Relaxed surfaces of Ni5GaTe2 (I4/mmm)

Miller indices refer to the conventional cell with roughly a = 3.7 Å, c = 19.7 Å. A slab's termination, or an adsorbate's site, needn't be the most stable one. Unless it was free, the lattice is the bulk crystal's, which may come from another functional.

A (001) slab (1 Ga, 5 Ni and 2 Te atoms), relaxed in r2SCAN:
8
Lattice="3.6839 0 0 0 3.6839 0 0 0 20.9048" pbc="T T F"
Te 0 0 7.132
Ni 1.842 0 8.8
Ni 0 1.842 8.8
Ni 0 0 10.453
Ga 1.842 1.842 10.452
Ni 1.842 0 12.105
Ni 0 1.842 12.105
Te 0 0 13.773

A (001) slab with H added as an adsorbate (4 Ga, 1 H, 20 Ni and 8 Te atoms, net moment 0.1 μB), relaxed in r2SCAN with the first 20 atoms held:
33
Lattice="7.3678 0 0 0 7.3678 0 0 0 20.9048" pbc="T T F"
Te 0 0 5.882
Te 3.684 0 5.882
Te 0 3.684 5.882
Te 3.684 3.684 5.882
Ni 1.842 0 7.55
Ni 5.526 0 7.55
Ni 0 1.842 7.55
Ni 3.684 1.842 7.55
Ni 1.842 3.684 7.55
Ni 5.526 3.684 7.55
Ni 0 5.526 7.55
Ni 3.684 5.526 7.55
Ni 0 0 9.203
Ni 3.684 0 9.203
Ga 1.842 1.842 9.202
Ga 5.526 1.842 9.202
Ni 0 3.684 9.203
Ni 3.684 3.684 9.203
Ga 1.842 5.526 9.202
Ga 5.526 5.526 9.202
Ni 0 5.526 10.781
Ni 0 1.842 10.937
Ni 3.684 1.842 10.855
Ni 1.836 3.693 10.864
Ni 5.532 3.693 10.864
Ni 3.684 5.526 10.859
Ni 1.836 7.358 10.864
Ni 5.532 7.358 10.864
Te 3.684 0.004 12.527
H 0 1.842 12.493
Te 3.684 3.68 12.527
Te 0 3.839 12.569
Te 0 7.212 12.569

A (001) slab with H added as an adsorbate (4 Ga, 1 H, 20 Ni and 8 Te atoms), relaxed in r2SCAN with the first 20 atoms held:
33
Lattice="7.3678 0 0 0 7.3678 0 0 0 20.9048" pbc="T T F"
Te 0 0 5.882
Te 3.684 0 5.882
Te 0 3.684 5.882
Te 3.684 3.684 5.882
Ni 1.842 0 7.55
Ni 5.526 0 7.55
Ni 0 1.842 7.55
Ni 3.684 1.842 7.55
Ni 1.842 3.684 7.55
Ni 5.526 3.684 7.55
Ni 0 5.526 7.55
Ni 3.684 5.526 7.55
Ni 0 0 9.203
Ni 3.684 0 9.203
Ga 1.842 1.842 9.202
Ga 5.526 1.842 9.202
Ni 0 3.684 9.203
Ni 3.684 3.684 9.203
Ga 1.842 5.526 9.202
Ga 5.526 5.526 9.202
Ni 1.84 0.039 10.922
Ni 5.526 0.016 10.854
Ni 0.039 1.84 10.922
Ni 3.653 1.84 10.911
Ni 1.84 3.653 10.911
Ni 5.526 3.665 10.857
Ni 0.016 5.526 10.854
Ni 3.665 5.526 10.857
H 1.789 1.789 11.228
Te 3.723 3.723 12.562
Te 7.325 3.729 12.565
Te 3.729 7.325 12.565
Te 7.317 7.317 12.568

A (001) slab with CO added as an adsorbate (1 C, 4 Ga, 20 Ni, 1 O and 8 Te atoms), relaxed in r2SCAN with the first 20 atoms held:
34
Lattice="7.3678 0 0 0 7.3678 0 0 0 20.9048" pbc="T T F"
Te 0 0 5.882
Te 3.684 0 5.882
Te 0 3.684 5.882
Te 3.684 3.684 5.882
Ni 1.842 0 7.55
Ni 5.526 0 7.55
Ni 0 1.842 7.55
Ni 3.684 1.842 7.55
Ni 1.842 3.684 7.55
Ni 5.526 3.684 7.55
Ni 0 5.526 7.55
Ni 3.684 5.526 7.55
Ni 0 0 9.203
Ni 3.684 0 9.203
Ga 1.842 1.842 9.202
Ga 5.526 1.842 9.202
Ni 0 3.684 9.203
Ni 3.684 3.684 9.203
Ga 1.842 5.526 9.202
Ga 5.526 5.526 9.202
Ni 1.843 0 10.849
Ni 5.525 0 10.849
Ni 0 1.842 10.849
Ni 3.684 1.842 10.85
Ni 1.842 3.684 10.85
Ni 5.526 3.684 10.85
Ni 0 5.525 10.849
Ni 3.684 5.526 10.85
Te 0 0 12.515
Te 3.684 0 12.517
Te 0 3.684 12.517
Te 3.684 3.684 12.517
C 7.177 0.191 16.512
O 0.583 6.785 16.782
